Hexagonal Sc3PtGa2Al3 from first principles

Sc3PtGa2Al3 was modelled from Sc3NiGa2Al3 (P-62m; itself a constructed crystal) by replacing Ni by Pt.

The geometry is from r2SCAN (our DFT code, 500 eV cutoff) under symmetry constraints. Values from PBEsol (our DFT code) follow a separate relaxation.

Computing times, on virtual CPUs of a shared AMD EPYC server
Method | k-points | One run
r2SCAN (our DFT code) | 6×6×9 | 53 s on 1 CPU
PBEsol (our DFT code) | 6×6×9 | 39 s on 1 CPU
SCAN (VASP) | 6×6×9 | not given
HSE06 (our DFT code) | 6×6×9 | 75 s on 6 CPUs
HSE12s+SOC (our DFT code) | 6×6×9 | 4 min on 16 CPUs
One run is the wall time to compute the 9-atom cell from scratch, at fixed geometry with those k-points, plus any analysis of its bands, orbitals and charges, which differs between methods.

The resistivity is only the part that phonons cause in a perfect, ordered crystal, by the Boltzmann equation with harmonic phonons and no thermal expansion. In tests, half of 74 compounds measured 1.1 to 2 times r2SCAN's value, or 1.2 to 2.1 times PBEsol's, in part from their defects. A quarter measured more, carbides often several times as much, and a few about a third less than was computed. Spin-orbit coupling is left out, and can matter with Pt: in tests with Ta, W, Re, Ir and Pt, leaving it out put the resistivity 4 to 36% low. The mean over directions is the inverse of the mean conductivity, and is near a polycrystal's value.

data_Sc3PtGa2Al3
_symmetry_space_group_name_H-M 'P-62m'
_symmetry_Int_Tables_number 189
_cell_length_a 6.674
_cell_length_b 6.674
_cell_length_c 4.113
_cell_angle_alpha 90
_cell_angle_beta 90
_cell_angle_gamma 120
loop_
_atom_site_label
_atom_site_fract_x
_atom_site_fract_y
_atom_site_fract_z
Al1 0 0.7598 0.5
Sc1 0 0.4218 0
Pt1 0 0 0
Ga1 0.3333 0.6667 0.5

Method | Formation energy (eV/atom) | Volume per atom (Å³) | Resistivity from phonons at 300 K (mean over directions), in μΩ cm | Bulk modulus (GPa)
r2SCAN | −0.941 | 17.63 | 30.7 | n/a
PBEsol | −0.875 | 17.34 | 29.5 | 110

It has no band gap in r2SCAN, and the states at the Fermi level are mainly Sc d. It has none in HSE06 or HSE12s+SOC either.

At 0 K, r2SCAN finds no imaginary vibration in a supercell of 108 atoms.